Relaxed structures from a DFT study of these cases:
- H2 adsorbed on amorphous HfO2 with 6.7 OH per nm², carrying the product of O-H* + RuO4 → O-RuO3(OH)*
- the reaction RuO3(OH)* + H2 → (RuO3(OH)·H2)* (with its H-H bond parted) on amorphous HfO2 with 6.7 OH per nm², carrying the product of O-H* + RuO4 → O-RuO3(OH)*
- the reaction RuO3(OH)* + H2 → RuHO2(OH)2* on amorphous HfO2 with 6.7 OH per nm², carrying the product of O-H* + RuO4 → O-RuO3(OH)*

They can include metastable forms and reference structures, such as a clean host or a free molecule. Learned potentials proposed many of the starting structures, and made any amorphous part.

A slab (H16Hf28O67Ru), relaxed in r2SCAN+rVV10 with the first 49 atoms held:
112
Lattice="11.0452 0 0 -0.3012 10.8186 0 0 0 30" pbc="T T F"
H 3.936 6.808 6
O 4.146 7.474 6.655
H 0.503 1.544 7.021
H 2.618 3.776 7.006
O 1.034 0.885 7.479
O 1.971 3.436 7.627
H 6.892 8.544 7.691
O 1.544 9.102 7.87
O 9.528 8.735 8.066
Hf 3.057 7.979 8.209
H 4.377 10.627 8.22
O 2.018 6.307 8.3
O 4.565 9.685 8.312
O 6.901 8.256 8.61
Hf -0.088 9.996 8.558
O 10.165 4.413 8.75
Hf 2.333 1.742 8.914
O 4.261 1.958 8.916
Hf 1.026 4.792 8.981
H 6.879 6.044 8.958
O 9.872 0.572 9.287
O 6.962 5.309 9.578
O 7.57 2.533 9.751
Hf 8.725 8.243 9.782
O 1.72 0.124 9.932
Hf 5.617 9.168 10.042
O 1.548 3.061 10.13
Hf 8.717 4.309 10.109
O 3.958 7.954 10.117
Hf 5.618 2.347 10.356
O 9.403 6.454 10.39
O 10.53 9.066 10.431
O 5.564 0.263 10.567
Hf 8.797 1.012 10.78
O 7.66 9.826 10.836
O 0.983 5.385 10.872
O 5.046 4.194 10.951
O 6.887 7.56 10.973
O 9.74 2.813 11.216
Hf 6.206 5.764 11.69
O 1.466 8.172 11.661
Hf 0.732 10.249 11.7
Hf -0.152 6.857 11.828
Hf 0.517 3.438 11.92
O 7.726 4.499 11.956
O 4.279 2.08 12.061
O 6.846 1.814 12.203
Hf 3.387 7.977 12.179
O 5.192 9.052 12.168
O 9.96 0.176 12.261
O 0.988 1.484 12.344
O 4.179 6.121 12.332
Hf 5.172 0.306 12.643
O 10.293 5.043 12.591
O 2.793 10.184 12.554
Hf 4.025 3.99 12.778
O 9.402 8.113 12.799
Hf 7.383 8.688 12.761
O 2.077 3.92 13.156
O 6.784 6.856 13.473
O 6.699 10.452 13.509
Hf 7.494 3.131 13.587
O 5.793 4.272 13.567
O 0.446 9.915 13.73
O 0.389 6.88 13.914
Hf 10.784 1.064 13.99
O -0.08 3.155 14.211
O 3.004 8.124 14.247
O 8.852 1.724 14.28
O 4.442 0.14 14.534
Hf 10.227 5.16 14.576
O 8.288 4.695 14.797
H 5.808 4.825 14.845
Hf 10.149 8.608 14.758
Hf 2.254 10.091 14.753
O 7.926 8.756 14.89
O 6.508 1.886 14.989
O 3.215 5.269 15.001
O 1.566 1.237 15.08
O 3.884 2.897 15.136
Hf 1.85 3.328 15.135
Hf 7.904 0.151 15.169
Hf 7.41 6.655 15.401
Hf 1.907 6.827 15.383
O 9.615 10.529 15.392
O 9.464 6.842 15.586
O 0.755 5.048 15.809
O 5.899 5.241 15.79
O 0.986 8.643 15.861
Hf 4.899 1.416 16.037
O 5.963 7.764 16.5
Hf 4.184 4.779 16.743
O 3.155 10.694 16.706
O 6.595 0.198 16.807
H 8.3 3.1 16.999
O 2.416 3.595 17.198
O 2.897 6.48 17.219
O 5.039 2.92 17.529
H 6.366 10.369 17.523
H 2.581 10.735 17.478
H 8.556 2.728 17.593
H 1.728 4.132 17.612
H 4.524 8.794 17.571
O 7.673 6.447 17.67
H 3.267 7.109 17.857
H 5.781 3.066 18.122
O 5.197 5.666 18.311
Ru 6.526 7.631 18.267
O 7.469 9.05 18.339
O 4.724 8.445 18.457
H 4.812 5.777 19.185
O 6.292 7.29 19.914

A slab (H14Hf28O67Ru), relaxed in r2SCAN+rVV10 with the first 49 atoms held:
110
Lattice="11.0452 0 0 -0.3012 10.8186 0 0 0 30" pbc="T T F"
H 3.936 6.808 6
O 4.146 7.474 6.655
H 0.503 1.544 7.021
H 2.618 3.776 7.006
O 1.034 0.885 7.479
O 1.971 3.436 7.627
H 6.892 8.544 7.691
O 1.544 9.102 7.87
O 9.528 8.735 8.066
Hf 3.057 7.979 8.209
H 4.377 10.627 8.22
O 2.018 6.307 8.3
O 4.565 9.685 8.312
O 6.901 8.256 8.61
Hf -0.088 9.996 8.558
O 10.165 4.413 8.75
Hf 2.333 1.742 8.914
O 4.261 1.958 8.916
Hf 1.026 4.792 8.981
H 6.879 6.044 8.958
O 9.872 0.572 9.287
O 6.962 5.309 9.578
O 7.57 2.533 9.751
Hf 8.725 8.243 9.782
O 1.72 0.124 9.932
Hf 5.617 9.168 10.042
O 1.548 3.061 10.13
Hf 8.717 4.309 10.109
O 3.958 7.954 10.117
Hf 5.618 2.347 10.356
O 9.403 6.454 10.39
O 10.53 9.066 10.431
O 5.564 0.263 10.567
Hf 8.797 1.012 10.78
O 7.66 9.826 10.836
O 0.983 5.385 10.872
O 5.046 4.194 10.951
O 6.887 7.56 10.973
O 9.74 2.813 11.216
Hf 6.206 5.764 11.69
O 1.466 8.172 11.661
Hf 0.732 10.249 11.7
Hf -0.152 6.857 11.828
Hf 0.517 3.438 11.92
O 7.726 4.499 11.956
O 4.279 2.08 12.061
O 6.846 1.814 12.203
Hf 3.387 7.977 12.179
O 5.192 9.052 12.168
O 9.958 0.176 12.263
O 0.987 1.483 12.344
O 4.179 6.12 12.331
Hf 5.173 0.307 12.644
O 10.293 5.043 12.591
O 2.793 10.183 12.555
Hf 4.025 3.99 12.776
O 9.402 8.112 12.799
Hf 7.383 8.687 12.76
O 2.077 3.917 13.156
O 6.783 6.856 13.472
O 6.7 10.451 13.506
Hf 7.493 3.131 13.59
O 5.792 4.27 13.568
O 0.446 9.915 13.73
O 0.387 6.88 13.914
Hf 10.784 1.064 13.991
O -0.08 3.155 14.211
O 3.004 8.122 14.247
O 8.852 1.724 14.288
O 4.443 0.137 14.536
Hf 10.225 5.161 14.575
O 8.285 4.7 14.793
H 5.804 4.83 14.843
Hf 10.148 8.607 14.757
Hf 2.254 10.089 14.753
O 7.925 8.755 14.89
O 6.505 1.882 14.985
O 3.211 5.266 15
O 1.566 1.236 15.08
O 3.884 2.897 15.144
Hf 1.849 3.329 15.136
Hf 7.904 0.147 15.166
Hf 7.41 6.654 15.401
Hf 1.906 6.826 15.382
O 9.615 10.527 15.392
O 9.464 6.843 15.588
O 0.752 5.048 15.809
O 5.893 5.248 15.787
O 0.986 8.642 15.861
Hf 4.9 1.413 16.038
O 5.96 7.768 16.498
Hf 4.181 4.777 16.742
O 3.156 10.69 16.709
O 6.607 0.207 16.813
O 2.41 3.599 17.2
O 2.897 6.48 17.217
O 5.034 2.917 17.531
H 6.387 10.38 17.53
H 2.582 10.733 17.479
H 1.723 4.139 17.609
H 4.516 8.798 17.571
O 7.667 6.449 17.671
H 3.27 7.111 17.852
H 5.751 3.062 18.153
O 5.194 5.663 18.312
Ru 6.518 7.634 18.265
O 7.458 9.055 18.343
O 4.713 8.44 18.453
H 4.801 5.783 19.181
O 6.281 7.296 19.913

A slab (H16Hf28O67Ru), relaxed in r2SCAN+rVV10 with the first 49 atoms held:
112
Lattice="11.0452 0 0 -0.3012 10.8186 0 0 0 30" pbc="T T F"
H 3.936 6.808 6
O 4.146 7.474 6.655
H 0.503 1.544 7.021
H 2.618 3.776 7.006
O 1.034 0.885 7.479
O 1.971 3.436 7.627
H 6.892 8.544 7.691
O 1.544 9.102 7.87
O 9.528 8.735 8.066
Hf 3.057 7.979 8.209
H 4.377 10.627 8.22
O 2.018 6.307 8.3
O 4.565 9.685 8.312
O 6.901 8.256 8.61
Hf -0.088 9.996 8.558
O 10.165 4.413 8.75
Hf 2.333 1.742 8.914
O 4.261 1.958 8.916
Hf 1.026 4.792 8.981
H 6.879 6.044 8.958
O 9.872 0.572 9.287
O 6.962 5.309 9.578
O 7.57 2.533 9.751
Hf 8.725 8.243 9.782
O 1.72 0.124 9.932
Hf 5.617 9.168 10.042
O 1.548 3.061 10.13
Hf 8.717 4.309 10.109
O 3.958 7.954 10.117
Hf 5.618 2.347 10.356
O 9.403 6.454 10.39
O 10.53 9.066 10.431
O 5.564 0.263 10.567
Hf 8.797 1.012 10.78
O 7.66 9.826 10.836
O 0.983 5.385 10.872
O 5.046 4.194 10.951
O 6.887 7.56 10.973
O 9.74 2.813 11.216
Hf 6.206 5.764 11.69
O 1.466 8.172 11.661
Hf 0.732 10.249 11.7
Hf -0.152 6.857 11.828
Hf 0.517 3.438 11.92
O 7.726 4.499 11.956
O 4.279 2.08 12.061
O 6.846 1.814 12.203
Hf 3.387 7.977 12.179
O 5.192 9.052 12.168
O 9.949 0.19 12.273
O 0.967 1.469 12.347
O 4.181 6.12 12.341
O 2.773 10.182 12.548
O 10.287 5.037 12.58
Hf 5.187 0.317 12.66
Hf 4.042 3.986 12.807
O 9.403 8.115 12.801
Hf 7.387 8.693 12.757
O 2.087 3.907 13.146
O 6.785 6.853 13.467
O 6.716 10.445 13.501
Hf 7.478 3.124 13.592
O 5.8 4.316 13.612
O 0.429 9.905 13.728
O 0.394 6.855 13.905
Hf 10.761 1.06 14.018
O -0.072 3.152 14.19
O 3.001 8.108 14.239
O 8.849 1.757 14.359
O 4.435 0.06 14.531
Hf 10.242 5.144 14.565
O 8.277 4.725 14.793
Hf 10.153 8.609 14.766
Hf 2.242 10.07 14.751
O 6.441 1.874 14.86
H 5.762 4.909 14.926
O 7.911 8.715 14.898
O 3.208 5.236 15.035
O 1.544 1.218 15.078
O 3.882 2.868 15.149
Hf 1.866 3.307 15.135
Hf 7.862 0.15 15.201
Hf 7.447 6.616 15.343
Hf 1.918 6.793 15.365
O 9.597 10.508 15.398
O 9.479 6.827 15.583
O 0.746 5.03 15.811
O 5.862 5.339 15.868
O 0.974 8.616 15.857
Hf 4.944 1.328 16.038
O 6.565 0.174 16.731
O 6.048 7.857 16.66
O 3.099 10.697 16.715
Hf 4.162 4.676 16.823
O 2.356 3.532 17.206
O 2.937 6.49 17.186
H 2.752 0.068 17.401
O 5.04 2.815 17.498
H 1.668 4.057 17.63
O 7.808 6.447 17.707
H 5.888 10.209 17.719
H 2.808 6.858 18.061
H 10.467 6.895 18.125
H 4.65 9.265 18.12
Ru 6.883 7.828 18.209
H 5.443 2.939 18.361
O 8.032 9.05 18.38
O 5.507 9.517 18.493
O 4.783 5.142 18.645
H 10.772 7.23 18.716
H 4.756 5.863 19.271
O 6.168 7.363 19.664

A slab (H16Hf28O67Ru), relaxed in r2SCAN+rVV10 with the first 49 atoms held:
112
Lattice="11.0452 0 0 -0.3012 10.8186 0 0 0 30" pbc="T T F"
H 3.936 6.808 6
O 4.146 7.474 6.655
H 0.503 1.544 7.021
H 2.618 3.776 7.006
O 1.034 0.885 7.479
O 1.971 3.436 7.627
H 6.892 8.544 7.691
O 1.544 9.102 7.87
O 9.528 8.735 8.066
Hf 3.057 7.979 8.209
H 4.377 10.627 8.22
O 2.018 6.307 8.3
O 4.565 9.685 8.312
O 6.901 8.256 8.61
Hf -0.088 9.996 8.558
O 10.165 4.413 8.75
Hf 2.333 1.742 8.914
O 4.261 1.958 8.916
Hf 1.026 4.792 8.981
H 6.879 6.044 8.958
O 9.872 0.572 9.287
O 6.962 5.309 9.578
O 7.57 2.533 9.751
Hf 8.725 8.243 9.782
O 1.72 0.124 9.932
Hf 5.617 9.168 10.042
O 1.548 3.061 10.13
Hf 8.717 4.309 10.109
O 3.958 7.954 10.117
Hf 5.618 2.347 10.356
O 9.403 6.454 10.39
O 10.53 9.066 10.431
O 5.564 0.263 10.567
Hf 8.797 1.012 10.78
O 7.66 9.826 10.836
O 0.983 5.385 10.872
O 5.046 4.194 10.951
O 6.887 7.56 10.973
O 9.74 2.813 11.216
Hf 6.206 5.764 11.69
O 1.466 8.172 11.661
Hf 0.732 10.249 11.7
Hf -0.152 6.857 11.828
Hf 0.517 3.438 11.92
O 7.726 4.499 11.956
O 4.279 2.08 12.061
O 6.846 1.814 12.203
Hf 3.387 7.977 12.179
O 5.192 9.052 12.168
O 10.081 0.282 12.25
O 4.157 6.112 12.322
O 0.856 1.415 12.362
O 2.728 10.195 12.547
O 10.302 5.014 12.573
Hf 5.243 0.349 12.689
Hf 4.035 4.007 12.801
O 9.404 8.149 12.775
Hf 7.357 8.631 12.794
O 2.094 3.689 13.114
O 6.756 6.825 13.495
O 6.767 10.431 13.476
Hf 7.462 3.113 13.634
O 5.791 4.282 13.592
O 0.409 9.914 13.74
O 0.389 6.844 13.882
Hf 10.765 1.044 14.174
O -0.084 3.132 14.216
O 3.001 8.084 14.224
O 8.836 1.715 14.406
O 4.136 10.814 14.521
Hf 10.208 5.127 14.569
Hf 2.247 10.019 14.748
O 6.376 1.805 14.782
O 8.269 4.666 14.826
Hf 10.15 8.574 14.771
H 5.737 4.892 14.916
O 3.164 5.153 14.936
O 7.927 8.712 14.891
O 1.537 1.212 15.112
Hf 7.849 0.09 15.232
O 3.87 2.833 15.244
Hf 1.867 3.312 15.17
Hf 1.924 6.751 15.358
Hf 7.412 6.628 15.473
O 9.474 6.808 15.536
O 9.605 10.48 15.452
O 0.732 5.029 15.798
O 0.981 8.577 15.839
O 5.822 5.297 15.851
Hf 4.942 1.255 16.062
O 6.574 0.184 16.737
O 6.101 7.872 16.664
O 3.072 10.661 16.698
Hf 4.176 4.59 16.83
O 2.978 6.431 17.125
O 2.319 3.531 17.231
H 2.725 0.028 17.384
O 5.031 2.723 17.529
O 7.866 6.423 17.614
H 1.66 4.059 17.696
H 5.93 10.2 17.929
H 2.97 6.803 18.008
H 10.394 6.79 18.172
Ru 6.968 7.835 18.247
O 8.174 9.018 18.338
H 5.443 2.857 18.387
H 4.749 9.31 18.441
H -0.103 7.149 18.528
O 4.754 5.052 18.631
O 5.644 9.57 18.692
H 5.106 5.767 19.17
O 6.193 7.193 19.618

A slab (H16Hf28O67Ru), relaxed in r2SCAN+rVV10 with the first 49 atoms held:
112
Lattice="11.0452 0 0 -0.3012 10.8186 0 0 0 30" pbc="T T F"
H 3.936 6.808 6
O 4.146 7.474 6.655
H 0.503 1.544 7.021
H 2.618 3.776 7.006
O 1.034 0.885 7.479
O 1.971 3.436 7.627
H 6.892 8.544 7.691
O 1.544 9.102 7.87
O 9.528 8.735 8.066
Hf 3.057 7.979 8.209
H 4.377 10.627 8.22
O 2.018 6.307 8.3
O 4.565 9.685 8.312
O 6.901 8.256 8.61
Hf -0.088 9.996 8.558
O 10.165 4.413 8.75
Hf 2.333 1.742 8.914
O 4.261 1.958 8.916
Hf 1.026 4.792 8.981
H 6.879 6.044 8.958
O 9.872 0.572 9.287
O 6.962 5.309 9.578
O 7.57 2.533 9.751
Hf 8.725 8.243 9.782
O 1.72 0.124 9.932
Hf 5.617 9.168 10.042
O 1.548 3.061 10.13
Hf 8.717 4.309 10.109
O 3.958 7.954 10.117
Hf 5.618 2.347 10.356
O 9.403 6.454 10.39
O 10.53 9.066 10.431
O 5.564 0.263 10.567
Hf 8.797 1.012 10.78
O 7.66 9.826 10.836
O 0.983 5.385 10.872
O 5.046 4.194 10.951
O 6.887 7.56 10.973
O 9.74 2.813 11.216
Hf 6.206 5.764 11.69
O 1.466 8.172 11.661
Hf 0.732 10.249 11.7
Hf -0.152 6.857 11.828
Hf 0.517 3.438 11.92
O 7.726 4.499 11.956
O 4.279 2.08 12.061
O 6.846 1.814 12.203
Hf 3.387 7.977 12.179
O 5.192 9.052 12.168
O 9.95 0.189 12.273
O 0.965 1.469 12.348
O 4.181 6.12 12.341
O 2.773 10.183 12.548
O 10.287 5.037 12.58
Hf 5.188 0.317 12.66
Hf 4.043 3.985 12.808
O 9.403 8.116 12.802
Hf 7.387 8.693 12.758
O 2.087 3.908 13.145
O 6.785 6.853 13.467
O 6.716 10.445 13.502
Hf 7.48 3.124 13.591
O 5.802 4.317 13.611
O 0.429 9.905 13.729
O 0.396 6.855 13.905
Hf 10.761 1.059 14.02
O -0.072 3.151 14.19
O 3 8.109 14.239
O 8.849 1.756 14.36
O 4.436 0.058 14.531
Hf 10.243 5.144 14.565
O 8.277 4.726 14.792
Hf 10.152 8.608 14.767
Hf 2.243 10.07 14.752
O 6.44 1.875 14.856
H 5.764 4.908 14.926
O 7.909 8.714 14.902
O 3.21 5.238 15.036
O 1.544 1.218 15.079
O 3.882 2.869 15.138
Hf 1.867 3.307 15.133
Hf 7.86 0.15 15.203
Hf 7.448 6.615 15.344
Hf 1.918 6.793 15.364
O 9.596 10.507 15.399
O 9.48 6.826 15.581
O 0.749 5.028 15.809
O 5.865 5.336 15.868
O 0.973 8.614 15.86
Hf 4.942 1.332 16.033
O 6.017 7.858 16.648
O 6.562 0.182 16.73
O 3.099 10.699 16.715
Hf 4.164 4.681 16.825
O 2.361 3.529 17.204
O 2.934 6.491 17.187
H 2.75 0.075 17.398
O 5.04 2.818 17.494
H 1.672 4.051 17.629
O 7.803 6.475 17.696
H 5.862 10.218 17.718
H 2.824 6.868 18.061
H 4.613 9.282 18.09
Ru 6.86 7.847 18.191
O 7.993 9.087 18.348
H 5.447 2.939 18.356
O 5.466 9.526 18.478
O 4.785 5.149 18.644
H 4.769 5.865 19.276
O 6.157 7.383 19.653
H 6.72 9.994 20.854
H 7.233 10.015 21.391

A slab (H16Hf28O67Ru), relaxed in r2SCAN+rVV10 with the first 49 atoms held:
112
Lattice="11.0452 0 0 -0.3012 10.8186 0 0 0 30" pbc="T T F"
H 3.936 6.808 6
O 4.146 7.474 6.655
H 0.503 1.544 7.021
H 2.618 3.776 7.006
O 1.034 0.885 7.479
O 1.971 3.436 7.627
H 6.892 8.544 7.691
O 1.544 9.102 7.87
O 9.528 8.735 8.066
Hf 3.057 7.979 8.209
H 4.377 10.627 8.22
O 2.018 6.307 8.3
O 4.565 9.685 8.312
O 6.901 8.256 8.61
Hf -0.088 9.996 8.558
O 10.165 4.413 8.75
Hf 2.333 1.742 8.914
O 4.261 1.958 8.916
Hf 1.026 4.792 8.981
H 6.879 6.044 8.958
O 9.872 0.572 9.287
O 6.962 5.309 9.578
O 7.57 2.533 9.751
Hf 8.725 8.243 9.782
O 1.72 0.124 9.932
Hf 5.617 9.168 10.042
O 1.548 3.061 10.13
Hf 8.717 4.309 10.109
O 3.958 7.954 10.117
Hf 5.618 2.347 10.356
O 9.403 6.454 10.39
O 10.53 9.066 10.431
O 5.564 0.263 10.567
Hf 8.797 1.012 10.78
O 7.66 9.826 10.836
O 0.983 5.385 10.872
O 5.046 4.194 10.951
O 6.887 7.56 10.973
O 9.74 2.813 11.216
Hf 6.206 5.764 11.69
O 1.466 8.172 11.661
Hf 0.732 10.249 11.7
Hf -0.152 6.857 11.828
Hf 0.517 3.438 11.92
O 7.726 4.499 11.956
O 4.279 2.08 12.061
O 6.846 1.814 12.203
Hf 3.387 7.977 12.179
O 5.192 9.052 12.168
O 10.082 0.283 12.251
O 4.158 6.112 12.324
O 0.856 1.415 12.363
O 2.726 10.197 12.548
O 10.302 5.014 12.574
Hf 5.246 0.35 12.689
Hf 4.037 4.004 12.806
O 9.404 8.15 12.776
Hf 7.357 8.63 12.794
O 2.093 3.694 13.113
O 6.757 6.825 13.495
O 6.77 10.431 13.475
Hf 7.464 3.114 13.632
O 5.795 4.285 13.591
O 0.408 9.914 13.74
O 0.39 6.844 13.882
Hf 10.765 1.044 14.175
O -0.083 3.131 14.215
O 3 8.085 14.224
O 8.836 1.715 14.407
O 4.136 10.811 14.52
Hf 10.208 5.127 14.57
Hf 2.247 10.019 14.747
O 6.374 1.805 14.774
O 8.27 4.666 14.827
Hf 10.149 8.574 14.771
H 5.743 4.889 14.918
O 3.167 5.157 14.937
O 7.927 8.712 14.893
O 1.538 1.212 15.112
Hf 7.848 0.091 15.233
O 3.871 2.834 15.225
Hf 1.867 3.311 15.167
Hf 1.924 6.752 15.356
Hf 7.412 6.629 15.475
O 9.475 6.808 15.538
O 9.605 10.48 15.452
O 0.734 5.029 15.799
O 0.979 8.575 15.841
O 5.827 5.293 15.853
Hf 4.94 1.26 16.054
O 6.079 7.873 16.647
O 6.571 0.193 16.734
O 3.073 10.662 16.697
Hf 4.176 4.597 16.83
O 2.973 6.433 17.126
O 2.325 3.524 17.226
H 2.727 0.033 17.384
O 5.03 2.728 17.52
O 7.858 6.454 17.615
H 1.665 4.047 17.695
H 5.897 10.212 17.917
H 2.967 6.808 18.008
Ru 6.936 7.855 18.235
O 8.123 9.058 18.326
H 5.442 2.857 18.379
H 4.7 9.318 18.371
O 4.75 5.055 18.631
O 5.583 9.576 18.664
H 5.095 5.772 19.172
O 6.162 7.211 19.605
H 6.838 9.913 21.086
H 7.28 10.002 21.676

A slab (H14Hf28O67Ru), relaxed in r2SCAN+rVV10 with the first 49 atoms held:
110
Lattice="11.0452 0 0 -0.3012 10.8186 0 0 0 30" pbc="T T F"
H 3.936 6.808 6
O 4.146 7.474 6.655
H 0.503 1.544 7.021
H 2.618 3.776 7.006
O 1.034 0.885 7.479
O 1.971 3.436 7.627
H 6.892 8.544 7.691
O 1.544 9.102 7.87
O 9.528 8.735 8.066
Hf 3.057 7.979 8.209
H 4.377 10.627 8.22
O 2.018 6.307 8.3
O 4.565 9.685 8.312
O 6.901 8.256 8.61
Hf -0.088 9.996 8.558
O 10.165 4.413 8.75
Hf 2.333 1.742 8.914
O 4.261 1.958 8.916
Hf 1.026 4.792 8.981
H 6.879 6.044 8.958
O 9.872 0.572 9.287
O 6.962 5.309 9.578
O 7.57 2.533 9.751
Hf 8.725 8.243 9.782
O 1.72 0.124 9.932
Hf 5.617 9.168 10.042
O 1.548 3.061 10.13
Hf 8.717 4.309 10.109
O 3.958 7.954 10.117
Hf 5.618 2.347 10.356
O 9.403 6.454 10.39
O 10.53 9.066 10.431
O 5.564 0.263 10.567
Hf 8.797 1.012 10.78
O 7.66 9.826 10.836
O 0.983 5.385 10.872
O 5.046 4.194 10.951
O 6.887 7.56 10.973
O 9.74 2.813 11.216
Hf 6.206 5.764 11.69
O 1.466 8.172 11.661
Hf 0.732 10.249 11.7
Hf -0.152 6.857 11.828
Hf 0.517 3.438 11.92
O 7.726 4.499 11.956
O 4.279 2.08 12.061
O 6.846 1.814 12.203
Hf 3.387 7.977 12.179
O 5.192 9.052 12.168
O 9.944 0.188 12.277
O 0.964 1.467 12.347
O 4.181 6.12 12.34
O 2.773 10.182 12.548
O 10.287 5.036 12.58
Hf 5.188 0.318 12.66
Hf 4.043 3.987 12.806
O 9.403 8.113 12.803
Hf 7.388 8.694 12.756
O 2.088 3.901 13.144
O 6.786 6.853 13.466
O 6.715 10.444 13.501
Hf 7.479 3.123 13.592
O 5.801 4.317 13.613
O 0.429 9.904 13.729
O 0.396 6.853 13.905
Hf 10.761 1.059 14.019
O -0.072 3.151 14.19
O 3.001 8.107 14.239
O 8.849 1.758 14.362
O 4.434 0.059 14.531
Hf 10.243 5.144 14.565
O 8.277 4.726 14.792
Hf 10.153 8.608 14.767
Hf 2.242 10.069 14.751
O 6.438 1.874 14.856
H 5.763 4.91 14.927
O 7.908 8.714 14.901
O 3.209 5.233 15.031
O 1.545 1.216 15.078
Hf 1.867 3.305 15.135
Hf 7.861 0.15 15.202
O 3.883 2.868 15.154
Hf 7.449 6.617 15.342
Hf 1.92 6.791 15.364
O 9.597 10.507 15.398
O 9.479 6.827 15.582
O 0.749 5.028 15.809
O 5.864 5.339 15.869
O 0.973 8.612 15.86
Hf 4.947 1.325 16.039
O 6.565 0.177 16.73
O 6.027 7.861 16.653
O 3.099 10.693 16.716
Hf 4.164 4.669 16.82
O 2.355 3.529 17.206
O 2.94 6.486 17.183
H 2.752 0.068 17.4
O 5.042 2.811 17.499
H 1.668 4.054 17.631
O 7.804 6.468 17.706
H 5.859 10.206 17.735
H 2.825 6.858 18.059
H 4.613 9.277 18.094
Ru 6.858 7.836 18.201
H 5.442 2.937 18.363
O 7.99 9.072 18.384
O 5.464 9.522 18.488
O 4.778 5.13 18.646
H 4.761 5.853 19.271
O 6.135 7.362 19.65

A slab (H14Hf28O67Ru, net moment 2 μB), relaxed in r2SCAN+rVV10 with the first 49 atoms held:
110
Lattice="11.0452 0 0 -0.3012 10.8186 0 0 0 30" pbc="T T F"
H 3.936 6.808 6
O 4.146 7.474 6.655
H 0.503 1.544 7.021
H 2.618 3.776 7.006
O 1.034 0.885 7.479
O 1.971 3.436 7.627
H 6.892 8.544 7.691
O 1.544 9.102 7.87
O 9.528 8.735 8.066
Hf 3.057 7.979 8.209
H 4.377 10.627 8.22
O 2.018 6.307 8.3
O 4.565 9.685 8.312
O 6.901 8.256 8.61
Hf -0.088 9.996 8.558
O 10.165 4.413 8.75
Hf 2.333 1.742 8.914
O 4.261 1.958 8.916
Hf 1.026 4.792 8.981
H 6.879 6.044 8.958
O 9.872 0.572 9.287
O 6.962 5.309 9.578
O 7.57 2.533 9.751
Hf 8.725 8.243 9.782
O 1.72 0.124 9.932
Hf 5.617 9.168 10.042
O 1.548 3.061 10.13
Hf 8.717 4.309 10.109
O 3.958 7.954 10.117
Hf 5.618 2.347 10.356
O 9.403 6.454 10.39
O 10.53 9.066 10.431
O 5.564 0.263 10.567
Hf 8.797 1.012 10.78
O 7.66 9.826 10.836
O 0.983 5.385 10.872
O 5.046 4.194 10.951
O 6.887 7.56 10.973
O 9.74 2.813 11.216
Hf 6.206 5.764 11.69
O 1.466 8.172 11.661
Hf 0.732 10.249 11.7
Hf -0.152 6.857 11.828
Hf 0.517 3.438 11.92
O 7.726 4.499 11.956
O 4.279 2.08 12.061
O 6.846 1.814 12.203
Hf 3.387 7.977 12.179
O 5.192 9.052 12.168
O 10.081 0.282 12.251
O 4.158 6.112 12.324
O 0.857 1.415 12.363
O 2.728 10.195 12.548
O 10.302 5.014 12.574
Hf 5.244 0.35 12.689
Hf 4.036 4.006 12.804
O 9.404 8.149 12.776
Hf 7.357 8.631 12.794
O 2.093 3.691 13.113
O 6.756 6.825 13.495
O 6.767 10.431 13.476
Hf 7.464 3.113 13.633
O 5.793 4.284 13.591
O 0.409 9.913 13.74
O 0.391 6.843 13.882
Hf 10.765 1.044 14.173
O -0.083 3.131 14.216
O 3.002 8.085 14.224
O 8.837 1.715 14.405
O 4.136 10.813 14.521
Hf 10.209 5.127 14.57
Hf 2.247 10.02 14.748
O 6.376 1.805 14.779
O 8.27 4.666 14.826
Hf 10.149 8.574 14.771
H 5.741 4.89 14.917
O 3.166 5.153 14.934
O 7.927 8.712 14.892
O 1.538 1.211 15.111
Hf 7.849 0.091 15.232
O 3.871 2.833 15.235
Hf 1.867 3.311 15.169
Hf 1.926 6.751 15.355
Hf 7.412 6.63 15.474
O 9.476 6.808 15.538
O 9.605 10.48 15.451
O 0.734 5.029 15.799
O 0.98 8.574 15.841
O 5.825 5.295 15.851
Hf 4.942 1.257 16.058
O 6.573 0.188 16.736
O 6.089 7.873 16.655
O 3.073 10.661 16.698
Hf 4.177 4.593 16.83
O 2.976 6.43 17.124
O 2.323 3.526 17.229
H 2.726 0.03 17.385
O 5.032 2.725 17.525
O 7.861 6.44 17.614
H 1.663 4.053 17.693
H 5.913 10.205 17.924
H 2.971 6.807 18.006
Ru 6.95 7.845 18.241
O 8.146 9.039 18.332
H 5.444 2.857 18.383
H 4.723 9.315 18.407
O 4.752 5.053 18.631
O 5.613 9.573 18.68
H 5.102 5.77 19.169
O 6.178 7.201 19.612
